Relaxed crystal structures

Cu2CdSnTeSe3 (Cm), relaxed in HSE06+D3:
{"group": "Cm", "cell": {"a": 8.344, "b": 8.296, "c": 7.073, "beta": 125.55}, "sites": [["Cu", "4b", 0, 0.2361, 0], ["Cd", "2a", 0.4941, 0, 0.4756], ["Sn", "2a", 0.9818, 0, 0.4837], ["Te", "2a", 0.3808, 0, 0.7737], ["Se", "2a", 0.8801, 0, 0.7591], ["Se", "4b", 0.3532, 0.2584, 0.2104]]}

Cu2Al2TeSe3 (Fmm2), relaxed in HSE06+D3:
{"group": "Fmm2", "cell": {"a": 7.812, "b": 7.95, "c": 11.436}, "sites": [["Cu", "8d", 0.2336, 0, 0], ["Al", "8c", 0, 0.2406, 0.2611], ["Te", "4a", 0, 0, 0.6263], ["Se", "4a", 0, 0, 0.1367], ["Se", "8b", 0.25, 0.25, 0.383]]}

K2LiCuTe2 (P-4m2), relaxed in HSE06+D3:
{"group": "P-4m2", "cell": {"a": 4.576, "c": 7.448}, "sites": [["Cu", "1a", 0, 0, 0], ["Li", "1b", 0.5, 0.5, 0], ["Te", "2g", 0, 0.5, 0.1978], ["K", "2g", 0, 0.5, 0.6637]]}

Cs2LiCuTe2 (P-4m2), relaxed in HSE06+D3:
{"group": "P-4m2", "cell": {"a": 4.736, "c": 8.107}, "sites": [["Cu", "1a", 0, 0, 0], ["Li", "1b", 0.5, 0.5, 0], ["Te", "2g", 0, 0.5, 0.1705], ["Cs", "2g", 0, 0.5, 0.6526]]}

Cs2Li2Cu2Te3 (I-4m2), relaxed in HSE06+D3:
{"group": "I-4m2", "cell": {"a": 4.583, "c": 22.392}, "sites": [["Te", "2a", 0, 0, 0], ["Te", "4e", 0, 0, 0.3727], ["Cs", "4e", 0, 0, 0.195], ["Cu", "4f", 0, 0.5, 0.0641], ["Li", "4f", 0, 0.5, 0.9375]]}

Cs2Li3CuTe3 (C2/m), relaxed in HSE06+D3:
{"group": "C2/m", "cell": {"a": 22.896, "b": 4.674, "c": 9.286, "beta": 101.97}, "sites": [["Te", "2a", 0, 0, 0], ["Te", "2c", 0, 0, 0.5], ["Te", "4i", 0.6291, 0, 0.3103], ["Te", "4i", 0.6283, 0, 0.8208], ["Cu", "4i", 0.5629, 0, 0.0324], ["Li", "4i", 0.5648, 0, 0.5326], ["Li", "4i", 0.0651, 0, 0.2792], ["Li", "4i", 0.0647, 0, 0.7869], ["Cs", "4i", 0.1963, 0, 0.0989], ["Cs", "4i", 0.1946, 0, 0.5999]]}

CsKLiCuTe2 (P-4m2), relaxed in HSE06+D3:
{"group": "P-4m2", "cell": {"a": 4.649, "c": 15.593}, "sites": [["Cu", "2e", 0, 0, 0.2359], ["Li", "2f", 0.5, 0.5, 0.2356], ["Te", "2g", 0, 0.5, 0.3266], ["Te", "2g", 0, 0.5, 0.8568], ["K", "2g", 0, 0.5, 0.0783], ["Cs", "2g", 0, 0.5, 0.5785]]}

CsKLiCuTe2 (P-4m2), relaxed in HSEsol:
{"group": "P-4m2", "cell": {"a": 4.734, "c": 15.888}, "sites": [["Cu", "2e", 0, 0, 0.236], ["Li", "2f", 0.5, 0.5, 0.2357], ["Te", "2g", 0, 0.5, 0.3246], ["Te", "2g", 0, 0.5, 0.8541], ["K", "2g", 0, 0.5, 0.0804], ["Cs", "2g", 0, 0.5, 0.5842]]}

CsNaLiCuTe2 (P-4m2), relaxed in HSE06+D3:
{"group": "P-4m2", "cell": {"a": 4.512, "c": 15.148}, "sites": [["Cu", "2e", 0, 0, 0.2193], ["Li", "2f", 0.5, 0.5, 0.2204], ["Te", "2g", 0, 0.5, 0.3174], ["Te", "2g", 0, 0.5, 0.8786], ["Na", "2g", 0, 0.5, 0.0776], ["Cs", "2g", 0, 0.5, 0.58]]}

RbNaLiCuTe2 (P-4m2), relaxed in HSE06+D3:
{"group": "P-4m2", "cell": {"a": 4.493, "c": 14.683}, "sites": [["Cu", "2e", 0, 0, 0.2269], ["Li", "2f", 0.5, 0.5, 0.2285], ["Te", "2g", 0, 0.5, 0.33], ["Te", "2g", 0, 0.5, 0.8745], ["Na", "2g", 0, 0.5, 0.0801], ["Rb", "2g", 0, 0.5, 0.5817]]}

RbNaLiCuTe2 (P4mm), relaxed in HSE06+D3:
{"group": "P4mm", "cell": {"a": 4.499, "c": 14.749}, "sites": [["Na", "1a", 0, 0, 0.0799], ["Te", "1b", 0.5, 0.5, 0.1247], ["Cu", "2c", 0.5, 0, 0.2235], ["Te", "1a", 0, 0, 0.3247], ["Rb", "1b", 0.5, 0.5, 0.4102], ["Rb", "1a", 0, 0, 0.5728], ["Te", "1b", 0.5, 0.5, 0.6631], ["Li", "2c", 0.5, 0, 0.7677], ["Te", "1a", 0, 0, 0.8743], ["Na", "1b", 0.5, 0.5, 0.9211]]}

RbNaLiCuTe2 (P3m1), relaxed in HSE06+D3:
{"group": "P3m1", "cell": {"a": 4.558, "c": 8.299}, "sites": [["Te", "1c", "2/3", "1/3", 0], ["Cu", "1b", "1/3", "2/3", 0.0724], ["Na", "1a", 0, 0, 0.2117], ["Li", "1c", "2/3", "1/3", 0.3507], ["Te", "1b", "1/3", "2/3", 0.4193], ["Rb", "1a", 0, 0, 0.7131]]}
